Relaxed surfaces of GaBBeSiN4 (I-4)

Miller indices refer to the conventional cell with roughly a = 4.0 Å, c = 8.1 Å. A slab's termination, or an adsorbate's site, needn't be the most stable one. Unless it was free, the lattice is the bulk crystal's, which may come from another functional.

A (110) slab (4 B, 4 Be, 4 Ga, 16 N and 4 Si atoms), relaxed in r2SCAN with the first 16 atoms held:
32
Lattice="4.909 0 0 -1.4953 4.6758 0 0 0 24.282" pbc="T T F"
N 2.499 1.738 9.865
Si 2.455 0 10.058
Be -0.748 2.338 10.058
N -0.683 4.104 10.252
B 0 0 11.506
N -0.063 1.599 11.523
Ga 1.707 2.338 11.506
N 1.872 4.249 11.488
N -0.703 4.076 12.759
Be 2.455 0 12.953
Si -0.748 2.338 12.953
N 2.52 1.766 13.146
Ga 0 0 14.4
N 0.165 1.911 14.383
B 1.707 2.338 14.4
N 1.644 3.936 14.417
N -0.613 4.067 6.964
Be 2.296 0.101 7.348
N 2.529 1.744 7.328
Si 4.017 2.488 7.351
Ga 4.899 0.013 8.565
N 0.193 1.889 8.557
B 1.714 2.34 8.559
N 1.653 3.938 8.617
N 2.518 1.733 15.66
Si 2.452 0.01 15.871
Be 4.144 2.338 15.926
N -0.677 4.093 16.096
B 4.75 0.171 17.011
Ga 1.582 2.394 17.205
N 1.92 4.228 17.227
N -0.041 1.559 17.313

A (110) slab (8 B, 8 Be, 8 Ga, 32 N and 8 Si atoms), relaxed in r2SCAN:
64
Lattice="5.7893 0 0 0 7.9296 0 0 0 25.5187" pbc="T T F"
Si 4.286 6.296 7.038
N 3.713 4.714 7.095
N 2.813 7.119 7.17
Be 2.273 5.55 7.404
N 1.48 2.474 7.726
Ga 3.274 3.076 7.835
Ga 5.684 0.073 8.19
B 2.793 0.206 8.287
N 1.497 1.128 8.447
N 4.061 1.198 8.396
N 1.184 4.929 8.442
B 0.832 3.523 8.555
N 0.062 2.963 9.72
N 2.823 7.025 9.658
Si 1.395 5.977 9.804
Si 4.379 2.037 9.905
Be 1.496 1.958 9.956
N 2.991 3.034 10.041
N 5.764 7.028 9.996
Be 4.261 6.235 10.081
B 2.9 4.034 11.238
Ga 2.88 0.056 11.336
B 5.788 0.062 11.31
N 4.544 1.031 11.316
Ga 0.002 4.049 11.304
N 1.634 5.03 11.269
N 4.151 5.058 11.297
N 1.257 1.029 11.373
N 2.876 3.035 12.539
N 5.781 6.995 12.567
Be 1.453 6.002 12.746
Be 4.336 2.037 12.773
Si 1.448 2.057 12.756
Si 4.341 6.022 12.763
N 0.008 3.031 12.952
N 2.913 6.999 12.98
N 4.532 4.994 14.146
Ga 5.788 0.084 14.214
N 1.639 1.093 14.222
N 4.155 1.065 14.249
B 0.001 4.027 14.209
Ga 2.91 4.021 14.183
N 1.245 4.995 14.203
B 2.89 0.069 14.281
Be 1.528 2.27 15.437
N 0.026 3.063 15.523
N 2.798 6.999 15.477
Be 4.294 5.923 15.563
Si 1.411 6.002 15.614
Si 4.394 2.012 15.715
N 5.728 6.928 15.799
N 2.967 3.06 15.861
B 4.958 7.488 16.963
N 4.605 0.964 17.077
N 4.292 5.093 17.071
N 1.729 5.162 17.122
B 2.996 4.171 17.232
Ga 0.105 4.038 17.328
Ga 2.515 7.041 17.684
N 4.31 6.439 17.792
Be 3.517 1.586 18.115
N 2.976 3.154 18.349
N 2.077 0.749 18.424
Si 1.504 2.331 18.48

A (102) slab (8 B, 8 Be, 8 Ga, 32 N and 8 Si atoms), relaxed in r2SCAN with the first 32 atoms held:
64
Lattice="4.0937 0 0 0 11.3978 0 0 0 24.1153" pbc="T T F"
N 3.219 1.421 9.831
N 2.946 9.991 9.818
B 0 2.758 9.92
Be 0 5.608 9.92
Ga 0 8.457 9.92
Si 0 11.307 9.92
N 3.195 4.078 10.025
N 2.921 6.941 10.005
N 0.899 2.822 11.242
Ga 2.047 1.288 11.344
Si 2.047 4.137 11.344
N 1.172 5.65 11.255
B 2.047 6.987 11.344
Be 2.047 9.836 11.344
N 1.148 8.306 11.449
N 0.874 11.17 11.429
N 2.946 7.05 12.666
N 3.219 9.879 12.679
Be 0 2.667 12.768
Ga 0 5.517 12.768
Si 0 8.366 12.768
B 0 11.216 12.768
N 3.195 1.137 12.873
N 2.921 4.001 12.853
N 1.172 2.709 14.103
N 0.899 11.279 14.09
Si 2.047 1.197 14.192
B 2.047 4.046 14.192
Be 2.047 6.896 14.192
Ga 2.047 9.745 14.192
N 1.148 5.366 14.297
N 0.874 8.229 14.277
N 3.001 1.529 6.913
N 3.36 4.401 7.021
Ga 3.887 11.294 7.126
N 3.211 6.959 7.218
N 2.921 9.771 7.155
Si 3.92 2.843 7.257
Be 3.889 8.48 7.284
B 3.912 5.728 7.421
N 0.929 5.758 8.409
Si 2.046 7.11 8.442
N 1.144 8.58 8.38
B 2.049 9.904 8.401
Be 2.037 1.336 8.462
Ga 2.04 4.245 8.471
N 1.145 11.254 8.539
N 0.939 2.7 8.558
N 2.978 4.102 15.528
N 3.251 6.943 15.613
N 2.943 1.02 15.683
Ga 0 2.56 15.749
Si 0.03 5.398 15.67
B 4.089 8.262 15.656
Be 4.062 11.135 15.672
N 3.216 9.595 15.77
B 1.835 1.127 16.744
Si 1.861 9.757 16.826
Be 1.872 3.882 16.853
Ga 1.903 6.78 16.958
N 0.941 8.368 16.972
N 1.159 11.231 16.983
N 1.313 2.391 17.095
N 0.948 5.23 17.105

A (101) slab (6 B, 6 Be, 6 Ga, 24 N and 6 Si atoms), relaxed in r2SCAN with the first 18 atoms held:
48
Lattice="4.909 0 0 -1.4953 7.4417 0 0 0 24.8526" pbc="T T F"
Be 0.748 1.909 10.608
Be 2.455 5.63 10.608
N -0.165 3.316 11.196
N 1.542 7.037 11.196
B 3.202 3.035 11.517
B 0 6.756 11.517
N 0.683 0.649 11.86
N 2.389 4.37 11.86
Si 3.95 0.44 12.426
Si 0.748 4.161 12.426
N 3.265 2.017 12.75
N 0.063 5.738 12.75
Ga 1.495 1.566 13.336
Ga 3.202 5.287 13.336
N 0.703 3.219 13.9
N 2.41 6.94 13.9
Be 3.95 2.692 14.245
Be 0.748 6.413 14.245
Be 2.142 1.104 7.327
N 1.525 2.488 7.595
N 3.138 6.406 7.55
B 1.922 6.125 8.133
B 0.196 2.354 8.233
N 0.856 7.245 8.196
N 4.141 3.421 8.254
Si 2.501 3.384 8.701
Si -0.818 7.022 8.728
N 1.775 4.949 9.08
N 0.063 1.192 9.155
Ga -0.013 4.506 9.648
Ga 3.181 0.818 9.731
N 2.385 2.459 10.254
N -0.794 6.143 10.258
N 1.333 0.361 14.829
N 3.048 4.078 14.814
B 4.705 0.129 15.151
B 1.513 3.771 15.156
N 0.709 5.13 15.463
N 3.901 1.42 15.614
Si 2.225 1.204 16.131
Si -0.952 4.894 16.064
N 1.544 2.744 16.334
N 3.235 6.488 16.358
Ga 1.494 6.029 16.923
Ga -0.199 2.642 16.968
N 2.132 0.157 17.544
Be -0.708 6.873 17.543
N 4.05 4.246 17.611

A (103) slab (10 B, 10 Be, 10 Ga, 40 N and 10 Si atoms), relaxed in r2SCAN with the first 30 atoms held:
80
Lattice="7.5905 0 0 2.2078 7.8841 0 0 0 25.0427" pbc="T T F"
N 4.644 3.884 10.661
N 5.748 7.826 10.661
Be 5.866 2.608 10.856
Be 6.97 6.55 10.856
N 7.426 3.389 11.199
N 8.53 7.331 11.199
Ga 0.967 1.855 11.411
Ga 2.071 5.797 11.411
N 2.744 2.549 11.61
N 3.848 6.492 11.61
Si 3.658 1.101 11.966
Si 4.762 5.043 11.966
N 5.339 1.538 12.174
N 6.443 5.481 12.174
B 6.35 0.347 12.521
B 7.454 4.289 12.521
N 7.819 0.869 12.882
N 8.922 4.811 12.882
Be 2.554 3.536 13.076
Be 3.658 7.478 13.076
N 3.01 0.375 13.42
N 4.114 4.317 13.42
Ga 5.246 2.782 13.632
Ga 6.35 6.724 13.632
N 7.023 3.477 13.831
N 8.127 7.419 13.831
Si 7.937 2.029 14.187
Si 9.041 5.971 14.187
N 2.028 2.466 14.395
N 3.132 6.408 14.395
Ga 2.273 6.961 6.7
N 1.502 0.234 7.013
N 3.399 5.215 7.127
Si 3.855 3.577 7.481
Si 4.704 6.885 7.583
N 6.433 7.168 7.702
N 5.516 3.581 7.784
Be 1.467 1.657 8.132
N 3.048 2.28 8.154
B 6.466 2.625 8.379
N 7.887 2.9 8.408
B 7.485 6.447 8.405
N 8.94 6.829 8.429
Be 2.736 5.615 8.753
Ga 4.144 0.911 8.918
Ga 5.415 4.875 9.21
N 4.221 6.347 9.158
N 5.957 1.556 9.297
N 7.188 5.469 9.451
Si 6.981 0.178 9.714
Si 8.121 3.995 9.682
N 1.053 0.598 9.945
N 2.216 4.462 9.944
B 4.274 7.313 10.352
B 3.188 3.529 10.598
B 3.034 1.3 14.734
B 4.131 5.207 14.777
N 4.495 1.823 15.101
N 5.603 5.696 15.063
Be 5.687 0.585 15.322
Be 6.791 4.456 15.384
N 7.239 1.277 15.597
N 8.361 5.259 15.625
N 2.603 0.435 15.958
Ga 1.954 3.782 16.021
Ga 3.011 7.671 15.961
N 3.755 4.415 16.173
Si 5.722 6.826 16.349
B 7.399 2.404 16.633
Si 4.684 2.912 16.563
N 6.331 3.363 16.624
N 7.414 7.33 16.647
B 8.542 6.351 16.685
Be 2.409 1.636 17.238
N 1.113 2.569 17.194
N 2.223 6.558 17.3
Be 3.668 5.794 17.518
N 3.887 2.06 17.862
N 5.131 6.563 17.914
Ga 4.19 0.256 18.169

A (110) slab (8 B, 8 Be, 8 Ga, 32 N and 8 Si atoms), relaxed in r2SCAN:
64
Lattice="5.7893 0 0 0 7.9296 0 0 0 25.5529" pbc="T T F"
N 4.582 0.912 7.018
Ga 2.956 0.114 7.119
N 1.274 0.879 7.102
B 5.779 0.211 7.258
Be 4.438 2.348 7.899
N 2.899 6.313 7.877
N 0.011 6.807 8.108
N 2.93 2.932 8.183
Si 1.457 2.137 8.276
Si 4.386 5.893 8.447
N 0.035 3.059 8.545
Be 1.433 5.895 8.471
B 0.018 3.932 9.781
Ga 2.908 3.881 9.771
N 4.532 4.94 9.838
Ga 5.765 0.029 9.891
N 1.61 0.999 9.865
N 1.282 4.955 9.874
N 4.11 0.921 10.044
B 2.832 0.257 10.229
N 5.78 2.966 11.119
N 2.84 6.954 11.109
Be 1.433 2.014 11.341
Si 1.428 5.932 11.31
Be 4.333 5.957 11.31
Si 4.35 2.002 11.35
N 2.911 2.981 11.515
N 0.006 6.921 11.517
B 2.893 3.97 12.75
Ga 5.777 3.979 12.729
N 1.636 4.959 12.747
N 4.137 4.977 12.749
B 0.001 0.006 12.803
Ga 2.907 0.014 12.824
N 1.258 0.994 12.806
N 4.547 1.012 12.804
N 2.889 2.957 14.036
N 5.773 6.946 14.037
Si 1.467 1.967 14.243
Be 4.351 1.992 14.243
Be 1.461 5.979 14.212
Si 4.334 5.967 14.203
N 0.054 2.989 14.444
N 2.904 6.931 14.434
B 0.062 4.222 15.324
N 4.574 4.886 15.509
N 1.613 0.991 15.679
N 4.152 0.976 15.715
Ga 2.919 3.993 15.662
N 1.285 4.964 15.688
Ga 5.776 7.845 15.782
B 2.877 7.897 15.772
N 2.859 7.024 17.007
Be 1.461 1.93 17.082
Si 4.298 1.928 17.105
Si 1.437 6.102 17.277
N 2.883 2.842 17.445
N 5.754 6.897 17.37
N 5.785 2.349 17.676
Be 4.246 6.313 17.654
B 2.905 4.175 18.295
Ga 5.728 4.079 18.433
N 1.62 4.844 18.451
N 4.102 4.877 18.535
